Relaxed structures: Fm-3m KF(100) on I4/mmm BaO2(001)

1 cell of KF(100) on 1 of BaO2(001), with [01-1] along [100]; the film is strained by +1.6% and +1.6% in the plane and −0.3% along its normal. The learned potential PET-MAD placed the film on the substrate, for up to three pairs of terminations. DFT then relaxed up to 6 Å on each side of the interface, with the rest of the substrate held and the rest of the film rigid, and the same atoms of each slab alone.

The interface (6 Ba, 7 F, 7 K and 12 O atoms), relaxed in r2SCAN+rVV10:
32
Lattice="3.7904 0 0 0 3.7904 0 0 0 50.4" pbc="T T F"
O 3.787 3.781 6.882
Ba 1.89 1.881 7.641
O 3.784 3.783 8.376
O 1.892 1.896 10.279
Ba 3.787 3.784 11.021
O 1.895 1.895 11.758
O 0 0 13.674
Ba 1.895 1.895 14.419
O 0 0 15.164
O 1.895 1.895 17.081
Ba 0 0 17.826
O 1.895 1.895 18.571
O 0 0 20.487
Ba 1.895 1.895 21.224
O 0.001 0.001 21.969
O 1.897 1.901 23.873
Ba 0.001 0.004 24.646
O 1.896 1.899 25.349
F 0.004 0.009 27.638
K 1.9 1.906 27.791
K 3.788 0.002 30.345
F 1.892 1.898 30.387
F 3.783 0.002 32.992
K 1.888 1.897 32.992
K 3.783 0.002 35.622
F 1.888 1.897 35.622
F 3.783 0.002 38.251
K 1.888 1.897 38.251
K 0.002 0.01 40.883
F 1.888 1.901 40.896
F 3.783 0.001 43.494
K 1.888 1.897 43.515

The strained slab of Fm-3m KF(100) alone (7 F and 7 K atoms), relaxed in r2SCAN+rVV10:
14
Lattice="3.7904 0 0 0 3.7904 0 0 0 28.8" pbc="T T F"
F 3.781 0.004 6.524
K 1.886 1.899 6.506
K 3.781 0.004 9.142
F 1.886 1.9 9.132
F 3.782 0.004 11.77
K 1.886 1.899 11.77
K 3.782 0.004 14.4
F 1.886 1.899 14.4
F 3.782 0.004 17.03
K 1.886 1.899 17.03
K 0.001 0.011 19.662
F 1.887 1.902 19.674
F 3.781 0.002 22.273
K 1.887 1.899 22.294
